Relaxed structures: amorphous Ta45Al22La20Si13 oxide

A learned potential made each cell by melting and quenching, and set its density. DFT then relaxed only the atoms.

A cell of the glass (Al6La6O54Si3Ta12), relaxed in r2SCAN:
81
Lattice="10.4837 0 0 0 10.4837 0 0 0 10.4837" pbc="T T T"
O 4.375 1.284 0.123
O 0.46 5.499 0.186
O 2.859 6.798 0.171
La 1.74 9.027 0.315
O 8.567 1.74 0.523
Al 2.848 2.322 0.632
Si 2.048 5.436 0.634
Ta 9.182 6.177 1.117
O 8.392 4.416 1.156
O 7.611 7.18 1.209
O 1.235 1.986 1.371
O 10.306 7.837 1.494
O 3.854 9.611 1.575
La 5.286 7.674 1.776
Ta 8.035 2.723 1.973
Ta 4.848 0.706 2.065
O 6.28 2.295 2.129
O 2.248 5.293 2.204
O 0.486 10.091 2.243
O 3.62 2.327 2.26
O 6.414 10.144 2.446
Si 10.302 8.719 2.889
Ta 0.565 1.416 2.967
O 9.632 5.88 3.022
O 9.16 1.586 3.172
O 5.754 5.309 3.353
O 8.934 9.087 3.587
O 0.649 3.29 3.725
La 3.545 4.265 3.734
O 8.142 3.853 3.796
O 4.308 0.478 3.911
O 6.371 8.048 3.932
O 0.95 8.176 3.89
Al 7.3 9.554 3.911
O 3.835 7.097 3.959
Si 6.809 4.588 4.374
Ta 10.361 4.819 4.41
O 1.559 0.793 4.465
Al 2.198 7.231 4.589
O 1.524 5.61 4.875
Ta 5.441 6.915 5.139
O 6.068 3.407 5.233
Ta 3.26 0.951 5.411
O 3.408 2.732 5.512
O 7.041 5.806 5.454
O 7.136 10.374 5.503
O 4.422 5.415 5.947
O 9.609 4.244 6.013
La 8.14 2.084 6.127
O 2.357 8.052 6.168
O 10.067 7.111 6.398
O 5.26 8.142 6.518
O 4.623 0.242 6.604
Ta 0.658 8.488 6.887
Al 6.202 9.708 6.935
O 0.043 10.287 6.858
O 2.363 0.716 7.223
Ta 5.335 4.001 7.168
O 6.924 3.18 7.628
O 7.436 8.585 7.751
O 0.835 3.062 7.977
O 4.075 2.859 8.089
O 2.244 5.234 8.147
La 10.38 5.412 8.08
Ta 0.696 1.168 8.204
O 9.18 1.454 8.245
La 3.745 7.039 8.312
O 5.419 5.367 8.353
O 5.94 0.187 8.526
Ta 4.116 0.664 8.632
O 1.005 7.952 8.604
Al 2.471 3.55 8.655
O 3.384 9.514 9.081
O 2.298 1.724 9.441
Ta 7.488 8.018 9.493
O 8.804 6.574 9.559
O 0.228 0.147 9.751
Al 8.94 0.579 9.79
O 5.676 7.786 9.917
O 8.196 9.562 10.21
O 2.692 4.02 10.44

A cell of the glass (Al5La5O53Si4Ta12), relaxed in r2SCAN:
79
Lattice="10.3929 0 0 0 10.3929 0 0 0 10.3929" pbc="T T T"
Al 5.946 7.956 0.008
O 7.106 2.038 0.757
O 8.585 10.245 0.766
O 2.302 4.514 0.878
O 4.77 7.175 0.992
O 7.491 7.84 0.974
O 1.266 2.081 1.071
O 9.727 3.664 1.073
O 6.278 4.341 1.337
O 4.599 2.064 1.455
La 8.458 5.603 1.503
Si 8.354 8.976 1.748
Ta 2.91 1.112 1.82
O 1.42 10.11 1.901
O 9.778 8.333 2.148
La 4.193 5.625 2.262
O 3.974 10.015 2.503
Ta 6.186 2.461 2.666
La 0.02 2.663 3.222
O 7.614 9.368 3.192
Al 0.351 9.455 3.153
O 8.025 2.256 3.348
O 2.55 2.06 3.382
O 6.468 6.486 3.409
O 9.155 4.768 3.546
O 9.778 0.437 3.705
O 5.158 3.609 3.697
O 3.286 7.708 3.793
O 5.977 1.064 3.911
Si 3.973 9.212 3.907
Al 7.971 0.592 4.128
O 1.083 6.06 4.075
Ta 6.979 7.803 4.499
O 5.413 8.892 4.555
O 8.86 7.274 4.667
O 0.988 8.842 4.705
O 3.146 10.143 4.947
Ta 9.693 5.615 5.132
Ta 2.019 7.139 5.206
La 4.049 1.917 5.312
O 0.449 3.948 5.554
O 8.033 0.174 5.868
O 3.314 5.994 6.01
Al 1.55 9.997 6.014
O 1.665 1.422 6.127
O 6.756 7.254 6.319
O 8.452 5.112 6.444
O 0.547 6.582 6.569
O 2.406 8.536 6.839
O 9.52 2.087 6.893
O 2.948 3.468 7.036
Si 9.056 0.508 7.087
Ta 0.841 2.847 7.058
O 5.587 4.901 7.05
O 0.067 10.052 7.132
O 4.104 0.633 7.371
Ta 3.824 4.975 7.631
Ta 7.136 5.985 7.671
O 0.763 4.566 8.371
O 8.869 6.784 8.43
Si 2.663 8.035 8.37
O 2.793 6.415 8.515
O 8.499 0.458 8.639
Ta 0.259 6.458 8.609
O 0.893 2.267 8.983
O 6.251 6.941 8.999
O 3.922 8.76 9.012
Ta 4.487 0.259 9.074
O 5.917 1.661 9.087
O 7.335 4.376 9.101
O 1.178 8.196 9.1
O 4.456 4.166 9.352
La 0.432 0.157 10.019
Al 7.349 0.623 10.017
Ta 6.079 3.42 10.027
O 6.07 9.718 9.993
O 3.015 0.673 10.134
Ta 0.884 3.813 10.391
O 0.079 5.82 10.382

A cell of the glass (Al7La5O54Si3Ta12), relaxed in r2SCAN:
81
Lattice="10.4294 0 0 0 10.4294 0 0 0 10.4294" pbc="T T T"
O 9.535 10.316 0.149
O 5.915 4.72 0.235
Ta 3.758 0.757 0.262
O 8.323 5.371 0.518
O 0.78 7.867 0.497
O 3.476 4.484 0.593
Al 1.832 6.382 0.579
O 0.738 5 0.771
Ta 9.539 4.082 0.868
O 1.621 0.715 0.951
Al 6.338 9.056 1.001
O 4.637 2.158 1.304
Al 8.917 0.569 1.665
O 2.993 7.011 1.684
O 8.957 2.327 1.756
Ta 5.047 4.037 1.83
O 7.287 10.316 1.845
O 5.3 8.323 2.171
O 3.553 10.404 2.159
Si 4.223 7.231 2.659
O 10.223 10.186 2.705
O 9.434 4.602 2.849
O 5.114 5.813 2.766
Ta 1.835 0.482 2.961
O 6.279 3.247 3.032
O 3.488 3.95 3.187
O 10.197 7.107 3.162
La 5.401 0.773 3.516
O 0.836 2.14 3.51
Si 10.144 5.649 3.862
O 1.823 9.271 3.898
O 3.088 1.446 4.127
O 3.662 7.387 4.205
Ta 10.213 8.769 4.171
Ta 2.212 3.27 4.294
O 1.087 4.897 4.345
La 8.315 3.147 4.37
O 8.373 8.864 4.551
O 5.562 9.373 4.839
O 9.072 5.579 5.124
La 4.679 5.378 5.244
Al 2.441 8.04 5.385
O 0.029 10.405 5.449
O 7.092 1.426 5.477
O 0.678 7.741 5.476
O 6.448 3.922 5.788
O 6.325 6.833 5.848
Ta 6.896 8.548 5.766
O 3.143 3.609 5.878
O 2.534 9.403 6.616
O 2.988 6.757 6.668
O 4.637 1.573 6.786
Ta 6.259 2.414 6.901
O 9.031 3.613 6.937
Ta 0.995 0.137 6.992
O 1.869 1.726 7.019
O 8.603 7.821 7.042
Ta 8.968 5.942 7.08
O 6.354 9.305 7.445
Al 3.331 2.672 7.559
O 0.229 5.931 7.788
Al 1.958 5.871 7.829
O 9.819 1.13 7.859
O 5.06 3.709 8.12
Si 9.06 2.544 8.167
O 2.668 4.299 8.232
O 7.5 1.92 8.337
La 4.218 8.513 8.294
O 7.752 5.635 8.413
O 0.408 9.336 8.486
La 8.267 9.624 8.706
O 5.268 6.507 9.077
O 3.463 1.826 9.231
Ta 4.218 4.936 9.368
O 2.652 6.478 9.376
O 9.547 3.199 9.566
O 2.746 9.642 9.722
Al 6.998 6.151 9.95
O 7.178 7.958 10.313
Ta 0.891 9.559 10.314
O 5.27 10.056 10.304

A cell of the glass (Al5La5O53Si4Ta12), relaxed in r2SCAN:
79
Lattice="10.3929 0 0 0 10.3929 0 0 0 10.3929" pbc="T T T"
O 7.314 6.546 0.214
Ta 1.008 4.295 0.458
O 9.844 8.097 0.618
Ta 5.108 6.981 0.709
O 9.008 0.354 0.773
O 3.151 0.128 0.885
La 7.767 2.599 1.059
Ta 8.965 6.39 1.085
O 3.435 7.639 1.197
O 10.297 3.091 1.505
O 5.996 8.453 1.475
O 5.077 5.335 1.644
O 2.631 3.805 1.682
O 0.375 5.532 2.099
O 0.917 9.536 2.072
O 8.295 4.925 2.23
Ta 9.483 9.452 2.211
O 5.759 2.706 2.417
Ta 4.173 3.911 2.66
O 8.784 7.725 2.773
Al 6.29 9.252 2.97
La 2.963 9.477 3.025
O 7.72 10.253 3.001
O 5.08 0.135 3.212
Ta 9.873 4.105 3.211
O 8.772 2.565 3.434
Si 5.404 1.661 3.707
O 3.976 2.41 3.965
O 9.815 0 4.073
O 4.249 5.107 4.118
O 6.043 7.952 4.168
Al 8.292 1.125 4.368
O 0.963 3.774 4.498
O 3.295 7.691 4.548
O 6.603 1.577 4.728
O 9.341 5.205 4.755
Ta 4.867 6.611 5.036
O 1.653 9.587 5.045
La 8.295 7.181 5.059
O 6.431 6.003 5.92
O 0.956 6.637 5.864
O 9.02 1.417 6.02
Ta 0.548 4.79 6.046
Ta 0.19 10.389 6.018
Ta 2.341 8.125 6.349
O 8.897 9.232 6.27
O 3.868 6.472 6.636
O 3.85 9.169 6.719
O 1.056 1.382 6.983
O 9.614 4.04 7.161
Al 8.665 2.55 7.326
O 2.004 4.584 7.272
O 0.895 9.115 7.298
O 7.019 3.18 7.411
O 6.619 8.663 7.548
O 5.65 0.929 7.603
O 8.631 7.092 7.623
Si 8.227 8.657 7.669
Al 5.185 9.643 7.744
O 4.49 4.051 8.188
O 2.32 7.325 8.228
La 7.048 5.521 8.306
Ta 3.233 5.571 8.355
Al 1.637 1.635 8.631
Ta 5.592 2.532 8.57
O 8.788 9.535 8.885
O 3.357 1.471 8.972
O 8.862 1.786 8.957
O 4.892 6.48 9.271
O 4.461 9.463 9.354
O 0.688 0.366 9.509
O 1.175 3.083 9.487
Si 9.46 0.422 9.586
O 6.663 3.642 9.821
O 2.344 5.512 10.019
Si 4.132 0.496 10.077
La 1.729 8.585 10.111
O 9.812 5.282 10.155
O 5.49 1.411 10.272

A cell of the glass (Al6La6O54Si3Ta12), relaxed in r2SCAN:
81
Lattice="10.4837 0 0 0 10.4837 0 0 0 10.4837" pbc="T T T"
La 9.744 1.479 0.248
O 4.552 4.251 0.157
Ta 5.432 5.935 0.173
La 7.172 8.901 0.289
O 7.006 0.888 0.422
La 9.508 5.019 0.415
O 7.258 5.929 0.442
O 1.784 0.728 0.743
O 5.098 7.823 0.825
O 9.448 9.774 0.895
O 2.381 7.72 1.101
O 2.312 4.124 1.413
O 9.391 3.174 2.143
O 4.545 5.842 2.095
O 3.61 1.986 2.331
Ta 3.919 3.949 2.476
Ta 3.902 7.677 2.456
O 7.822 8.572 2.524
Ta 2.384 0.652 2.602
Ta 9.669 9.339 2.716
O 5.712 3.51 2.914
O 3.38 9.611 2.887
O 0.448 0.31 3.03
O 0.129 5.277 3.004
O 0.223 7.896 2.986
Si 9.88 3.927 3.518
O 2.71 6.867 3.569
Al 1.015 6.554 3.796
O 5.323 8.056 3.799
O 6.129 0.072 4.12
O 3.107 4.041 4.146
Ta 6.993 8.855 4.287
O 8.818 9.982 4.336
La 6.789 2.341 4.424
O 0.374 3.001 4.44
O 8.573 4.375 4.432
O 2.355 1.203 4.542
O 8.062 7.227 4.817
Al 2.061 2.938 4.97
O 1.01 6.637 5.52
La 4.133 10.09 5.618
La 0.13 0.424 5.752
O 4.874 2.009 5.843
Ta 7.905 5.687 5.886
O 1.871 9.192 5.853
O 6.619 9.127 6.243
O 6.157 6.121 6.251
O 8.006 1.074 6.422
Si 1.885 7.646 6.421
O 7.411 3.763 6.626
O 2.225 2.876 6.715
O 3.464 7.301 6.704
O 9.544 9.18 6.958
O 10.076 2.774 7.254
Al 4.732 6.197 7.277
O 8.997 6.196 7.293
O 4.346 4.481 7.35
Ta 4.264 2.668 7.491
Ta 7.812 9.885 7.56
O 3.599 0.663 7.695
Ta 8.321 2.594 7.81
O 1.054 7.599 7.853
Al 9.719 7.645 8.069
Al 1.166 2.824 8.192
O 5.897 2.217 8.609
O 8.624 0.815 8.748
O 0.993 1.086 8.692
O 8.24 8.388 8.804
O 6.25 10.126 8.782
O 5.317 6.537 8.902
O 2.96 2.711 9.104
O 2.572 9.126 9.321
Ta 2.699 0.493 9.431
O 8.543 3.348 9.533
O 2.668 5.856 9.549
O 0.81 3.843 9.626
Si 5.918 0.99 9.73
Ta 1.783 7.429 9.846
O 10.386 7.084 9.931
Al 2.633 4.145 10.187
O 4.42 0.735 10.297

A cell of the glass (Al6La5O52Si4Ta11), relaxed in r2SCAN:
78
Lattice="10.3283 0 0 0 10.3283 0 0 0 10.3283" pbc="T T T"
O 0.87 0.031 0.03
O 6.364 1.746 0.04
La 8.799 10.213 0.514
Ta 2.593 0.032 0.556
La 7.236 6.134 0.645
Al 4.868 8.321 0.638
O 8.906 7.822 0.924
Ta 9.858 3.333 1.05
O 2.929 8.378 1.025
O 4.71 10.095 1.028
Al 2.204 6.73 1.106
Si 5.645 1.107 1.286
O 9.758 1.661 1.847
O 6.024 4.676 1.78
O 8.88 4.809 1.826
O 3.253 5.573 1.812
O 4.662 2.201 1.927
O 5.452 7.274 1.979
O 0.744 6.739 2.148
O 6.892 0.696 2.243
Si 9.787 7.809 2.264
O 2.457 0.788 2.386
O 10.148 9.343 2.514
O 0.615 3.847 2.76
Ta 4.815 5.559 2.848
O 8.99 6.963 3.403
Ta 10.031 5.301 3.49
Ta 3.686 1.975 3.553
O 4.134 3.835 3.874
La 0.478 0.754 3.968
Al 6.746 0.898 3.982
O 4.91 0.762 4.307
O 6.472 5.523 4.258
O 6.872 9.256 4.259
O 3.966 6.498 4.441
O 6.701 2.647 4.505
O 8.446 0.712 4.683
O 2.186 2.213 4.681
O 0.898 5.667 4.944
Si 8.272 9.453 5.042
O 8.98 4.588 5.089
La 4.728 8.527 5.086
O 9.795 8.871 5.153
Ta 6.978 4.183 5.416
O 2.711 9.674 5.622
La 3.003 4.75 5.766
Al 10.143 5.281 6.349
O 5.428 4.767 6.565
O 7.913 9.038 6.568
O 0.377 0.104 7.047
O 9.433 6.685 7.019
O 7.695 3.461 7.166
Ta 9.874 8.486 7.195
O 5.284 9.412 7.25
O 3.607 6.584 7.348
Ta 2.184 10.151 7.304
O 0.975 4.618 7.425
O 2.798 1.622 7.493
O 1.41 8.166 7.639
O 6.609 7.094 7.937
O 5.207 2.343 8.137
Ta 5.292 5.867 8.188
Ta 6.815 9.238 8.221
O 7.453 0.736 8.376
Si 3.678 2.405 8.629
O 3.299 4.004 8.631
Al 2.848 7.54 8.687
Ta 7.022 2.636 8.759
O 8.928 8.845 8.762
Al 1.699 4.701 9.014
O 3.058 9.376 8.951
O 6.261 4.593 9.232
O 4.486 7.052 9.648
O 1.885 6.359 9.702
O 3.26 1.61 9.991
O 8.58 3.042 9.962
O 6.452 8.795 10.053
O 0.938 3.774 10.267
